Relaxed point defects in HfTi2O6 (Pbcn)

Each is one defect in a periodic cell, named by the atoms that it adds and removes. Nearby atoms may have rearranged, and its site needn't be the most stable one. Unless it was free, the lattice is the bulk crystal's, which may come from another functional.

Hf in place of one O atom (Hf17O95Ti32, charge +5, atomic moments summing to 0.7 μB), loosely relaxed in r2SCAN:
144
Lattice="0 -10.6573 0 0 -5.3287 9.9613 -14.2119 0 0" pbc="T T T"
O -8.314 -4.928 0.039
O -12.931 -2.288 0.014
O -5.907 -8.393 0.34
O -1.203 -5.711 0.285
O -5.941 -3.076 0.343
O -1.167 -0.403 0.327
O -10.752 -8.666 0.648
O -10.736 -3.474 0.565
O -10.461 -6.028 0.669
O -10.555 -0.775 0.697
Ti -4.698 -9.671 0.943
Ti -2.441 -6.938 0.933
Ti -4.708 -4.318 0.94
Ti -2.399 -1.695 0.973
Hf -0.446 -9.33 1.246
Hf -0.089 -4.201 1.206
Hf -7.069 -1.466 1.223
Hf -7.004 -6.739 1.255
Hf -11.858 -10.182 1.537
Ti -9.159 -9.589 1.467
Ti -11.77 -2.312 1.54
Ti -11.745 -6.956 1.607
Ti -9.395 -4.441 1.554
O -3.267 -8.686 1.703
O -3.721 -11.314 1.764
O -3.732 -5.96 1.775
O -3.37 -3.312 1.764
O -13.205 -5.97 2.118
O -8.222 -3.151 2.144
O -13.103 -11.486 2.227
O -8.097 -8.401 2.211
O -12.932 -8.618 2.314
O -1.208 -7.613 2.343
O -5.879 -10.238 2.385
O -5.899 -4.93 2.361
O -1.183 -2.314 2.364
O -8.382 -11.054 2.476
O -8.339 -5.774 2.546
O -12.881 -3.421 2.501
O -5.887 -7.518 2.836
O -1.192 -4.895 2.824
O -5.969 -2.188 2.826
O -1.217 -10.221 2.889
O -10.558 -9.94 3.09
O -10.819 -7.362 3.224
O -10.52 -4.719 3.164
O -10.796 -2.084 3.194
Ti -4.743 -11.595 3.417
Ti -2.406 -3.616 3.435
Ti -2.451 -8.921 3.482
Ti -4.723 -6.245 3.455
Hf -7.08 -3.848 3.739
Hf -0.118 -11.878 3.822
Hf -6.993 -9.16 3.834
Hf -0.121 -6.468 3.794
Ti -9.495 -11.638 3.991
Ti -9.474 -6.3 4.063
O -3.392 -12.614 4.223
Ti -11.785 -8.857 4.22
Ti -11.766 -3.741 4.152
O -3.749 -9.948 4.272
O -3.376 -7.274 4.256
O -3.737 -4.611 4.272
O -8.241 -12.81 4.63
O -13.104 -10.12 4.6
O -8.197 -7.487 4.675
O -13.124 -4.86 4.709
O -1.199 -8.256 4.831
O -1.206 -2.968 4.834
O -5.915 -10.965 4.861
O -5.922 -5.647 4.858
O -12.965 -12.911 5.024
O -8.382 -10.202 4.983
O -12.957 -7.516 5.004
O -8.396 -4.856 5.003
O -1.204 -11.026 5.343
O -5.968 -3.066 5.309
O -5.905 -8.375 5.357
O -1.199 -5.668 5.368
O -10.538 -11.277 5.595
O -10.802 -8.617 5.741
O -10.553 -5.952 5.651
O -10.853 -3.321 5.775
Ti -2.463 -12.299 5.879
Ti -2.429 -6.946 5.936
Ti -4.749 -4.322 5.917
Ti -4.699 -9.657 5.964
Hf -7.077 -12.093 6.208
Hf -0.054 -9.393 6.174
Hf -7.055 -6.762 6.261
Hf -0.057 -4.047 6.26
Ti -11.84 -12.25 6.45
Ti -9.427 -9.692 6.522
Ti -9.442 -4.351 6.523
Ti -11.839 -6.919 6.555
O -3.417 -13.944 6.733
O -3.371 -8.611 6.746
O -3.734 -11.279 6.756
O -3.743 -5.948 6.756
O -8.208 -13.801 7.148
O -13.11 -11.045 7.067
O -8.194 -8.485 7.14
O -1.266 -12.912 7.269
O -13.065 -5.708 7.268
O -5.928 -4.951 7.345
O -5.899 -10.261 7.357
O -1.229 -7.557 7.356
O -8.368 -11.104 7.486
O -13.009 -8.369 7.489
O -8.427 -5.81 7.47
O -13.084 -13.563 7.657
O -5.946 -12.846 7.793
O -1.163 -10.165 7.776
O -5.941 -7.523 7.835
O -1.147 -4.821 7.844
O -10.822 -12.631 8.141
O -10.511 -10.035 8.121
O -10.826 -7.363 8.137
O -10.491 -4.696 8.187
Ti -2.434 -14.239 8.358
Ti -4.715 -11.601 8.413
Ti -2.426 -8.913 8.42
Ti -4.704 -6.275 8.428
Hf -0.143 -11.752 8.574
Hf -7.012 -14.463 8.71
Hf -7.055 -9.175 8.73
Hf -0.071 -6.555 8.717
Ti -11.731 -14.187 8.813
Ti -11.88 -9.054 8.868
Ti -9.446 -11.634 9.008
Ti -9.51 -6.37 8.967
O -3.717 -15.273 9.219
O -3.391 -12.621 9.244
O -3.715 -9.955 9.236
O -3.376 -7.299 9.251
O -13.086 -10.293 9.606
O -8.219 -7.516 9.62
O -1.124 -13.499 9.726
O -8.208 -12.854 9.67
O -5.868 -10.989 9.837
O -1.195 -8.326 9.821
O -8.307 -15.571 9.949
O -13.075 -15.206 9.866
O -5.865 -5.67 9.862

Ti in place of one O atom (Hf16O95Ti33, charge +2, atomic moments summing to 1.8 μB), loosely relaxed in r2SCAN:
144
Lattice="0 -10.6573 0 0 -5.3287 9.9613 -14.2119 0 0" pbc="T T T"
O -8.269 -10.304 0.037
O -12.942 -7.567 0.046
O -8.348 -4.926 0.015
O -12.99 -2.263 0.08
O -1.139 -0.477 0.33
O -5.959 -8.469 0.386
O -1.134 -5.802 0.364
O -5.968 -3.135 0.352
O -10.554 -0.655 0.635
O -10.52 -5.988 0.663
O -10.815 -3.306 0.696
O -10.861 -8.675 0.755
Ti -4.679 -9.707 0.932
Ti -2.393 -7.013 0.971
Ti -4.723 -4.356 0.975
Ti -2.39 -1.696 0.962
Hf -0.024 -9.494 1.223
Hf -14.198 -4.113 1.247
Hf -7.102 -1.475 1.226
Hf -7.056 -6.775 1.254
Ti -9.512 -9.798 1.398
Ti -11.82 -6.994 1.506
Ti -9.466 -4.338 1.481
Ti -11.832 -1.671 1.546
O -3.708 -11.33 1.801
O -3.396 -8.676 1.783
O -3.726 -5.996 1.798
O -3.402 -3.333 1.792
O -13.071 -5.767 2.15
O -13.059 -11.076 2.205
O -8.195 -3.2 2.177
O -5.91 -10.343 2.348
O -8.532 -11.265 2.413
O -8.281 -8.643 2.375
O -5.908 -4.963 2.396
O -1.257 -2.25 2.42
O -13.099 -8.334 2.53
O -1.307 -7.55 2.464
O -8.418 -5.822 2.464
O -13.012 -3.026 2.582
O -1.153 -10.192 2.828
O -5.941 -7.549 2.837
O -1.13 -4.845 2.828
O -5.951 -2.214 2.83
O -10.554 -4.59 3.124
O -10.824 -7.342 3.183
O -10.873 -1.923 3.198
Ti -4.696 -11.656 3.444
Ti -2.39 -3.631 3.439
Ti -2.39 -8.964 3.451
Ti -4.691 -6.281 3.467
Hf -0.013 -6.487 3.705
Hf -0.023 -11.878 3.759
Hf -6.795 -9.218 3.778
Hf -7.023 -3.818 3.778
Ti -9.55 -8.627 3.94
Ti -9.457 -11.678 4.007
Ti -12.114 -8.956 4.008
Ti -9.517 -6.014 4.023
Ti -11.852 -3.593 4.037
O -3.396 -12.663 4.285
O -3.766 -9.974 4.268
O -3.405 -7.323 4.295
O -3.715 -4.662 4.278
O -13.086 -4.839 4.647
O -8.123 -12.752 4.695
O -13.17 -10.243 4.716
O -8.203 -7.383 4.695
O -8.45 -10.057 4.826
O -5.927 -10.983 4.864
O -1.26 -8.431 4.933
O -5.91 -5.671 4.876
O -1.23 -3.065 4.897
O -12.993 -7.559 5.041
O -8.396 -4.729 5.001
O -12.991 -12.912 5.084
O -1.185 -11.137 5.331
O -1.135 -5.797 5.32
O -5.876 -8.403 5.389
O -5.885 -3.084 5.357
O -10.755 -8.677 5.56
O -10.501 -11.297 5.676
O -10.534 -5.94 5.699
O -10.803 -3.287 5.673
Ti -2.385 -12.381 5.945
Ti -2.361 -7.032 5.933
Ti -4.656 -9.707 5.984
Ti -4.679 -4.38 5.954
Hf -14.198 -4.109 6.235
Hf -6.986 -12.16 6.307
Hf -0.068 -9.48 6.312
Hf -7.036 -6.791 6.276
Ti -11.806 -12.322 6.527
Ti -11.818 -7.003 6.506
Ti -9.508 -9.747 6.615
Ti -9.5 -4.298 6.551
O -3.37 -14.018 6.781
O -3.73 -11.355 6.77
O -3.374 -8.677 6.8
O -3.71 -6.02 6.762
O -8.198 -8.523 7.121
O -13.066 -5.807 7.136
O -8.18 -13.81 7.188
O -13.102 -11.14 7.167
O -1.213 -12.956 7.388
O -5.896 -10.336 7.369
O -1.209 -7.638 7.396
O -5.894 -4.995 7.363
O -8.367 -11.131 7.48
O -12.955 -8.416 7.525
O -8.381 -5.785 7.475
O -12.955 -13.745 7.551
O -1.177 -10.237 7.85
O -1.12 -4.887 7.809
O -5.906 -12.923 7.88
O -5.942 -7.576 7.851
O -10.799 -7.361 8.129
O -10.787 -12.68 8.163
O -10.515 -10.019 8.198
O -10.477 -4.659 8.199
Ti -2.357 -14.318 8.428
Ti -4.689 -6.33 8.426
Ti -4.671 -11.647 8.459
Ti -2.399 -8.977 8.471
Hf -7.038 -14.558 8.748
Hf -0.008 -11.885 8.737
Hf -7.069 -9.215 8.72
Hf -14.202 -6.55 8.712
Ti -9.485 -6.343 8.946
Ti -11.824 -14.307 9.017
Ti -9.482 -11.686 9.024
Ti -11.834 -8.969 9.023
O -3.701 -15.334 9.248
O -3.373 -12.674 9.263
O -3.728 -10.009 9.271
O -3.385 -7.347 9.269
O -13.088 -15.53 9.626
O -13.092 -10.183 9.626
O -8.24 -7.551 9.615
O -8.243 -12.891 9.722
O -1.211 -13.716 9.888
O -5.884 -11.056 9.879
O -1.234 -8.403 9.897
O -5.85 -5.732 9.852

Ti in place of one O atom (Hf16O95Ti33, charge +4), loosely relaxed in r2SCAN:
144
Lattice="0 -10.6573 0 0 -5.3287 9.9613 -14.2119 0 0" pbc="T T T"
O -8.284 -10.288 0.024
O -12.898 -7.522 0.034
O -12.965 -2.236 0.058
O -1.15 -0.473 0.343
O -5.949 -8.458 0.408
O -1.135 -5.8 0.375
O -5.957 -3.132 0.356
O -10.541 -0.644 0.636
O -10.505 -5.978 0.669
O -10.803 -3.282 0.675
O -10.829 -8.662 0.757
Ti -4.662 -9.71 0.925
Ti -2.385 -7.019 0.979
Ti -4.713 -4.364 0.969
Ti -2.389 -1.711 0.965
Hf -7.084 -1.481 1.232
Hf -0.077 -9.5 1.254
Hf -7.03 -6.745 1.265
Hf -0.012 -4.126 1.26
Ti -9.494 -9.808 1.358
Ti -9.45 -4.305 1.423
Ti -11.806 -6.986 1.498
Ti -11.831 -1.656 1.556
O -3.704 -11.339 1.799
O -3.38 -8.689 1.788
O -3.73 -6.018 1.806
O -3.394 -3.35 1.794
O -13.068 -11.084 2.225
O -13.064 -5.795 2.169
O -8.191 -3.186 2.174
O -5.909 -10.379 2.317
O -8.522 -11.234 2.423
O -8.345 -8.648 2.437
O -1.246 -7.618 2.429
O -5.913 -4.987 2.38
O -1.245 -2.296 2.402
O -13.019 -8.382 2.505
O -8.428 -5.791 2.487
O -13.005 -3.032 2.569
O -1.172 -10.232 2.848
O -5.972 -7.572 2.847
O -1.141 -4.884 2.836
O -5.937 -2.232 2.825
O -10.588 -4.565 3.092
O -10.744 -7.339 3.226
O -10.862 -1.91 3.196
Ti -4.677 -11.674 3.443
Ti -2.395 -3.661 3.444
Ti -2.396 -8.978 3.466
Ti -4.702 -6.306 3.473
Hf -6.765 -9.285 3.748
Hf -0.03 -6.498 3.72
Hf -0.066 -11.89 3.762
Hf -6.978 -3.808 3.753
Ti -9.449 -11.671 4.02
Ti -12.135 -9.009 3.994
Ti -9.495 -8.491 4.02
Ti -9.544 -5.783 4.02
Ti -11.913 -3.546 4.064
O -3.39 -12.685 4.28
O -3.785 -9.985 4.261
O -3.397 -7.339 4.288
O -3.733 -4.685 4.277
O -8.123 -12.728 4.7
O -13.191 -10.242 4.726
O -8.285 -7.289 4.721
O -13.095 -4.825 4.657
O -8.486 -9.996 4.79
O -5.938 -11.002 4.851
O -1.229 -8.407 4.912
O -5.94 -5.678 4.867
O -1.219 -3.061 4.88
O -12.937 -7.563 5
O -8.432 -4.646 4.975
O -12.987 -12.888 5.08
O -1.204 -11.132 5.34
O -1.138 -5.793 5.329
O -5.919 -8.425 5.37
O -5.884 -3.095 5.357
O -10.718 -8.691 5.52
O -10.498 -11.285 5.678
O -10.549 -5.899 5.676
O -10.803 -3.271 5.677
Ti -2.392 -12.39 5.945
Ti -2.361 -7.036 5.935
Ti -4.675 -9.71 5.985
Ti -4.679 -4.394 5.955
Hf -6.958 -12.18 6.317
Hf -0.094 -9.489 6.332
Hf -7.015 -6.797 6.304
Hf -0.015 -4.108 6.257
Ti -11.801 -12.314 6.547
Ti -11.829 -6.974 6.497
Ti -9.532 -4.264 6.621
Ti -9.529 -9.778 6.671
O -3.37 -14.029 6.779
O -3.741 -11.362 6.763
O -3.374 -8.691 6.788
O -3.718 -6.032 6.76
O -8.204 -8.545 7.123
O -13.075 -5.805 7.143
O -8.167 -13.817 7.21
O -13.107 -11.142 7.175
O -5.911 -5.024 7.349
O -1.204 -12.979 7.369
O -5.906 -10.358 7.36
O -1.206 -7.656 7.386
O -8.414 -5.795 7.44
O -8.384 -11.154 7.455
O -12.949 -8.417 7.5
O -12.949 -13.747 7.55
O -5.924 -7.6 7.845
O -1.133 -4.903 7.819
O -5.882 -12.946 7.889
O -1.188 -10.258 7.861
O -10.786 -7.372 8.089
O -10.765 -12.693 8.155
O -10.526 -10.023 8.203
O -10.493 -4.667 8.219
Ti -2.355 -14.315 8.43
Ti -4.679 -6.334 8.433
Ti -4.654 -11.652 8.46
Ti -2.4 -8.977 8.469
Hf -0.023 -11.892 8.742
Hf -7.038 -9.215 8.718
Hf -0.016 -6.547 8.722
Hf -6.99 -14.557 8.76
Ti -9.487 -6.367 8.927
Ti -11.854 -14.303 9.035
Ti -9.471 -11.707 9.032
Ti -11.873 -8.95 9.023
O -3.705 -15.341 9.24
O -3.36 -12.68 9.271
O -3.725 -10.016 9.27
O -3.382 -7.357 9.27
O -13.103 -10.168 9.635
O -8.23 -7.544 9.613
O -13.105 -15.509 9.651
O -8.231 -12.888 9.748
O -5.863 -5.721 9.833
O -1.185 -13.704 9.866
O -5.886 -11.05 9.865
O -1.216 -8.392 9.881
O -8.345 -10.248 9.956

Ti in place of one O atom (Hf16O95Ti33, charge +6), loosely relaxed in r2SCAN:
144
Lattice="0 -10.6573 0 0 -5.3287 9.9613 -14.2119 0 0" pbc="T T T"
O -12.892 -7.543 0.032
O -12.954 -2.237 0.015
O -5.933 -8.448 0.433
O -1.137 -5.789 0.392
O -5.951 -3.129 0.38
O -1.176 -0.442 0.377
O -10.795 -3.285 0.637
O -10.503 -0.639 0.618
O -10.511 -5.99 0.66
O -10.819 -8.701 0.773
Ti -4.655 -9.715 0.943
Ti -2.385 -7.015 0.99
Ti -4.703 -4.368 0.993
Ti -2.395 -1.708 0.997
Ti -9.393 -9.807 1.203
Hf -0.001 -4.114 1.246
Hf -0.055 -9.482 1.264
Hf -7.029 -6.737 1.264
Hf -7.068 -1.524 1.271
Ti -9.45 -4.298 1.405
Ti -11.814 -7 1.484
Ti -11.827 -1.665 1.507
O -3.709 -11.335 1.822
O -3.378 -8.687 1.797
O -3.741 -6.021 1.812
O -3.392 -3.342 1.811
O -13.055 -11.087 2.184
O -13.061 -5.791 2.164
O -8.193 -3.184 2.193
O -5.932 -10.428 2.302
O -8.598 -11.184 2.412
O -1.253 -7.608 2.441
O -5.928 -5.021 2.369
O -1.244 -2.273 2.423
O -8.382 -8.665 2.45
O -13.007 -8.376 2.53
O -8.459 -5.805 2.48
O -12.99 -3.02 2.536
O -1.15 -4.851 2.823
O -5.923 -2.266 2.848
O -1.154 -10.21 2.86
O -5.989 -7.595 2.856
O -10.628 -4.536 3.053
O -10.745 -7.426 3.22
O -10.842 -1.869 3.164
Ti -4.67 -11.687 3.462
Ti -2.397 -8.979 3.479
Ti -4.704 -6.331 3.477
Ti -2.401 -3.631 3.47
Hf -0.036 -11.847 3.734
Hf -6.744 -9.325 3.727
Hf -0.093 -6.412 3.692
Hf -6.956 -3.853 3.771
Ti -9.601 -5.706 3.998
Ti -9.402 -11.799 4.062
Ti -12.221 -8.753 4.144
Ti -9.399 -8.415 4.073
Ti -11.938 -3.518 4.067
O -3.384 -12.683 4.301
O -3.808 -9.984 4.259
O -3.406 -7.346 4.303
O -3.738 -4.691 4.271
O -8.076 -12.78 4.703
O -13.178 -10.135 4.708
O -8.539 -10.005 4.718
O -8.296 -7.243 4.731
O -13.132 -4.767 4.669
O -5.953 -11.014 4.853
O -1.253 -8.413 4.934
O -5.951 -5.687 4.86
O -1.21 -3.047 4.891
O -12.942 -12.807 5.035
O -13.026 -7.426 5.044
O -8.46 -4.634 4.953
O -1.181 -11.128 5.341
O -1.177 -5.767 5.339
O -5.939 -8.443 5.367
O -5.863 -3.115 5.372
O -10.725 -8.733 5.452
O -10.468 -11.31 5.63
O -10.593 -5.916 5.631
O -10.779 -3.265 5.648
Ti -2.363 -7.045 5.947
Ti -2.367 -12.385 5.959
Ti -4.669 -9.707 5.992
Ti -4.646 -4.417 5.959
Hf -6.91 -12.203 6.346
Hf -6.968 -6.804 6.337
Hf -0.058 -4.11 6.289
Hf -0.133 -9.506 6.357
Ti -11.806 -12.314 6.547
Ti -11.843 -6.92 6.583
Ti -9.523 -4.258 6.622
Ti -9.511 -9.829 6.678
O -3.358 -14.033 6.784
O -3.734 -11.358 6.763
O -3.378 -8.693 6.809
O -3.728 -6.047 6.776
O -8.2 -8.581 7.112
O -8.137 -13.846 7.214
O -13.118 -11.163 7.172
O -13.107 -5.799 7.192
O -5.919 -5.058 7.345
O -1.186 -13 7.374
O -8.391 -11.196 7.425
O -5.908 -10.377 7.354
O -12.894 -8.466 7.427
O -1.186 -7.681 7.39
O -8.461 -5.86 7.361
O -12.922 -13.766 7.516
O -1.171 -4.916 7.842
O -5.835 -12.949 7.899
O -1.213 -10.281 7.887
O -5.907 -7.625 7.863
O -10.781 -7.405 8.083
O -10.752 -12.724 8.151
O -10.535 -10.06 8.175
O -10.511 -4.709 8.19
Ti -2.373 -14.305 8.452
Ti -4.62 -11.62 8.471
Ti -2.401 -8.969 8.484
Ti -4.678 -6.343 8.462
Hf -6.907 -14.524 8.745
Hf -7.022 -9.227 8.732
Hf -0.034 -11.893 8.761
Hf -0.074 -6.53 8.773
Ti -9.461 -6.408 8.885
Ti -11.853 -14.329 9.016
Ti -9.475 -11.733 9.04
Ti -11.879 -8.972 8.993
O -3.734 -15.331 9.247
O -3.349 -12.672 9.275
O -3.725 -10.008 9.29
O -3.373 -7.352 9.289
O -13.12 -15.505 9.646
O -13.111 -10.175 9.621
O -8.203 -7.54 9.617
O -8.232 -12.9 9.767
O -5.883 -5.719 9.84
O -8.288 -15.593 9.852
O -1.177 -13.684 9.871
O -5.893 -11.031 9.853
O -8.353 -10.252 9.942
O -1.202 -8.359 9.883

Ti in place of one O atom (Hf16O95Ti33, charge +3, atomic moments summing to 0.9 μB), loosely relaxed in r2SCAN:
144
Lattice="0 -10.6573 0 0 -5.3287 9.9613 -14.2119 0 0" pbc="T T T"
O -8.283 -10.288 0.024
O -12.914 -7.543 0.031
O -12.973 -2.245 0.065
O -1.15 -0.474 0.332
O -5.954 -8.458 0.401
O -1.138 -5.798 0.369
O -5.959 -3.128 0.358
O -10.547 -0.654 0.631
O -10.516 -5.984 0.663
O -10.81 -3.296 0.685
O -10.842 -8.673 0.762
Ti -4.673 -9.707 0.932
Ti -2.389 -7.014 0.975
Ti -4.718 -4.358 0.976
Ti -2.393 -1.705 0.965
Hf -0.066 -9.505 1.231
Hf -7.088 -1.483 1.238
Hf -7.037 -6.748 1.258
Hf -0.006 -4.118 1.26
Ti -9.502 -9.821 1.361
Ti -11.813 -6.992 1.506
Ti -9.464 -4.327 1.465
Ti -11.829 -1.668 1.559
O -3.711 -11.334 1.799
O -3.389 -8.683 1.787
O -3.731 -6.008 1.802
O -3.397 -3.339 1.793
O -13.064 -11.084 2.212
O -13.076 -5.784 2.159
O -8.192 -3.194 2.174
O -5.916 -10.352 2.342
O -8.533 -11.252 2.414
O -8.353 -8.655 2.416
O -1.276 -7.586 2.444
O -5.911 -4.972 2.39
O -1.243 -2.276 2.407
O -13.069 -8.368 2.504
O -8.425 -5.812 2.467
O -13.001 -3.033 2.573
O -1.165 -10.216 2.837
O -5.967 -7.559 2.842
O -1.141 -4.866 2.835
O -5.945 -2.221 2.833
O -10.56 -4.573 3.114
O -10.813 -7.33 3.201
O -10.865 -1.909 3.203
Ti -4.69 -11.662 3.446
Ti -2.395 -3.641 3.444
Ti -2.39 -8.971 3.459
Ti -4.7 -6.296 3.471
Hf -0.029 -6.488 3.717
Hf -0.04 -11.887 3.761
Hf -6.788 -9.243 3.778
Hf -7.011 -3.816 3.771
Ti -9.453 -11.662 4.02
Ti -12.134 -8.977 3.973
Ti -9.527 -8.544 3.994
Ti -9.527 -5.952 4.027
Ti -11.864 -3.582 4.049
O -3.393 -12.671 4.282
O -3.771 -9.98 4.268
O -3.4 -7.33 4.29
O -3.722 -4.673 4.275
O -8.124 -12.731 4.698
O -13.172 -10.239 4.716
O -8.208 -7.336 4.697
O -13.089 -4.836 4.652
O -8.464 -10.019 4.819
O -5.932 -10.989 4.86
O -1.239 -8.415 4.92
O -5.919 -5.677 4.875
O -1.223 -3.06 4.886
O -12.957 -7.569 5.012
O -8.422 -4.682 4.985
O -12.988 -12.904 5.082
O -1.19 -11.134 5.334
O -1.138 -5.792 5.326
O -5.885 -8.413 5.382
O -5.887 -3.089 5.357
O -10.72 -8.693 5.532
O -10.498 -11.291 5.681
O -10.544 -5.924 5.693
O -10.804 -3.281 5.677
Ti -2.385 -12.383 5.944
Ti -2.363 -7.034 5.935
Ti -4.66 -9.711 5.988
Ti -4.68 -4.385 5.951
Hf 0.001 -4.106 6.241
Hf -6.964 -12.169 6.314
Hf -0.078 -9.488 6.319
Hf -7.02 -6.795 6.287
Ti -11.805 -12.324 6.535
Ti -11.827 -6.987 6.501
Ti -9.504 -4.285 6.572
Ti -9.523 -9.777 6.661
O -3.369 -14.021 6.777
O -3.732 -11.356 6.77
O -3.371 -8.682 6.794
O -3.714 -6.024 6.763
O -8.206 -8.542 7.127
O -13.072 -5.808 7.139
O -8.166 -13.817 7.2
O -13.104 -11.145 7.172
O -1.207 -12.965 7.377
O -5.902 -10.344 7.367
O -1.207 -7.646 7.389
O -5.901 -5.008 7.357
O -12.948 -13.751 7.547
O -8.384 -11.152 7.459
O -12.949 -8.42 7.508
O -8.399 -5.798 7.451
O -1.125 -4.892 7.812
O -5.888 -12.932 7.887
O -1.181 -10.245 7.854
O -5.933 -7.585 7.85
O -10.791 -7.373 8.102
O -10.774 -12.686 8.159
O -10.525 -10.023 8.198
O -10.481 -4.664 8.209
Ti -2.357 -14.315 8.425
Ti -4.686 -6.328 8.433
Ti -4.659 -11.642 8.461
Ti -2.395 -8.976 8.47
Hf -0.018 -11.889 8.743
Hf -7.048 -9.212 8.727
Hf -0.01 -6.548 8.716
Hf -7 -14.55 8.752
Ti -9.486 -6.362 8.923
Ti -11.837 -14.306 9.023
Ti -9.479 -11.7 9.037
Ti -11.861 -8.955 9.03
O -3.705 -15.332 9.246
O -3.367 -12.675 9.267
O -3.725 -10.009 9.273
O -3.384 -7.349 9.271
O -13.098 -15.52 9.637
O -13.101 -10.172 9.633
O -8.229 -7.539 9.615
O -8.233 -12.888 9.738
O -5.861 -5.722 9.848
O -1.197 -13.707 9.873
O -5.887 -11.044 9.871
O -1.222 -8.394 9.888
O -8.355 -10.246 9.958

Ti in place of one O atom (Hf16O95Ti33, charge +1, atomic moments summing to 0.9 μB), loosely relaxed in r2SCAN:
144
Lattice="0 -10.6573 0 0 -5.3287 9.9613 -14.2119 0 0" pbc="T T T"
O -8.271 -10.308 0.04
O -12.948 -7.571 0.045
O -8.341 -4.93 0.032
O -12.994 -2.268 0.083
O -5.969 -3.139 0.345
O -1.136 -0.478 0.32
O -5.97 -8.467 0.382
O -1.137 -5.801 0.356
O -10.554 -0.66 0.633
O -10.52 -5.997 0.672
O -10.818 -3.318 0.708
O -10.87 -8.686 0.765
Ti -4.69 -9.704 0.936
Ti -2.397 -7.008 0.964
Ti -4.722 -4.354 0.971
Ti -2.386 -1.691 0.959
Hf -0.017 -9.491 1.21
Hf -7.063 -6.764 1.238
Hf -14.196 -4.108 1.24
Hf -7.095 -1.486 1.223
Ti -9.512 -9.811 1.412
Ti -11.822 -7.007 1.524
Ti -9.472 -4.354 1.497
Ti -11.83 -1.679 1.545
O -3.71 -11.324 1.795
O -3.404 -8.669 1.776
O -3.727 -5.992 1.794
O -3.402 -3.328 1.788
O -13.073 -5.764 2.15
O -13.061 -11.079 2.187
O -8.195 -3.215 2.183
O -8.53 -11.298 2.394
O -5.916 -10.328 2.358
O -8.315 -8.657 2.391
O -5.903 -4.948 2.398
O -1.257 -2.236 2.424
O -13.121 -8.321 2.524
O -1.326 -7.53 2.467
O -8.417 -5.835 2.47
O -13.016 -3.027 2.584
O -1.152 -10.179 2.814
O -5.956 -7.536 2.824
O -1.133 -4.832 2.821
O -5.948 -2.21 2.829
O -10.552 -4.612 3.137
O -10.826 -7.357 3.192
O -10.874 -1.94 3.195
Ti -4.702 -11.647 3.442
Ti -2.389 -8.956 3.442
Ti -2.392 -3.622 3.438
Ti -4.701 -6.28 3.461
Hf -0.023 -6.48 3.702
Hf -0.006 -11.862 3.756
Hf -6.818 -9.199 3.787
Hf -7.026 -3.819 3.788
Ti -9.456 -11.682 3.993
Ti -12.098 -8.905 4.007
Ti -9.564 -8.696 4.01
Ti -9.515 -6.082 4.027
Ti -11.842 -3.603 4.032
O -3.397 -12.656 4.281
O -3.755 -9.97 4.263
O -3.413 -7.317 4.292
O -3.715 -4.658 4.273
O -13.089 -4.842 4.643
O -8.113 -12.768 4.694
O -13.16 -10.239 4.7
O -8.19 -7.406 4.694
O -8.397 -10.102 4.844
O -5.906 -10.988 4.874
O -1.269 -8.43 4.931
O -5.907 -5.676 4.88
O -1.236 -3.071 4.902
O -8.393 -4.751 5.005
O -12.995 -12.92 5.086
O -13.022 -7.541 5.053
O -1.178 -11.136 5.324
O -1.143 -5.794 5.316
O -5.866 -8.395 5.388
O -5.884 -3.085 5.359
O -10.793 -8.671 5.587
O -10.502 -11.305 5.665
O -10.535 -5.947 5.709
O -10.806 -3.294 5.672
Ti -2.379 -12.379 5.94
Ti -2.365 -7.032 5.931
Ti -4.68 -4.377 5.95
Ti -4.653 -9.705 5.973
Hf -14.192 -4.111 6.233
Hf -6.994 -12.148 6.303
Hf -0.049 -9.479 6.287
Hf -7.04 -6.796 6.281
Ti -11.803 -12.321 6.519
Ti -11.814 -7.022 6.508
Ti -9.495 -4.307 6.537
Ti -9.484 -9.755 6.596
O -3.371 -14.014 6.779
O -3.717 -11.348 6.768
O -3.371 -8.674 6.796
O -3.712 -6.016 6.761
O -8.18 -8.51 7.126
O -13.065 -5.803 7.134
O -8.183 -13.81 7.183
O -13.098 -11.138 7.163
O -1.218 -12.942 7.392
O -5.88 -10.319 7.371
O -1.216 -7.621 7.397
O -5.889 -4.984 7.368
O -8.34 -11.133 7.513
O -12.965 -8.414 7.534
O -8.375 -5.777 7.482
O -12.957 -13.741 7.55
O -1.166 -10.224 7.838
O -1.118 -4.878 7.806
O -5.909 -12.913 7.875
O -5.939 -7.566 7.855
O -10.791 -12.678 8.162
O -10.515 -10.014 8.216
O -10.809 -7.353 8.151
O -10.471 -4.654 8.203
Ti -2.358 -14.313 8.427
Ti -4.672 -11.638 8.448
Ti -4.688 -6.322 8.428
Ti -2.39 -8.974 8.462
Hf -7.046 -14.553 8.744
Hf -0.001 -11.881 8.736
Hf -7.078 -9.22 8.712
Hf -14.193 -6.55 8.703
Ti -9.485 -6.344 8.948
Ti -11.817 -14.3 9.015
Ti -9.492 -11.667 9.022
Ti -11.823 -8.977 9.022
O -3.701 -15.327 9.25
O -3.378 -12.67 9.258
O -3.721 -10.004 9.268
O -3.386 -7.341 9.267
O -13.081 -15.532 9.617
O -13.094 -10.186 9.625
O -8.241 -7.555 9.619
O -8.253 -12.895 9.719
O -1.217 -13.718 9.891
O -5.879 -11.056 9.877
O -1.238 -8.405 9.9
O -5.849 -5.732 9.859
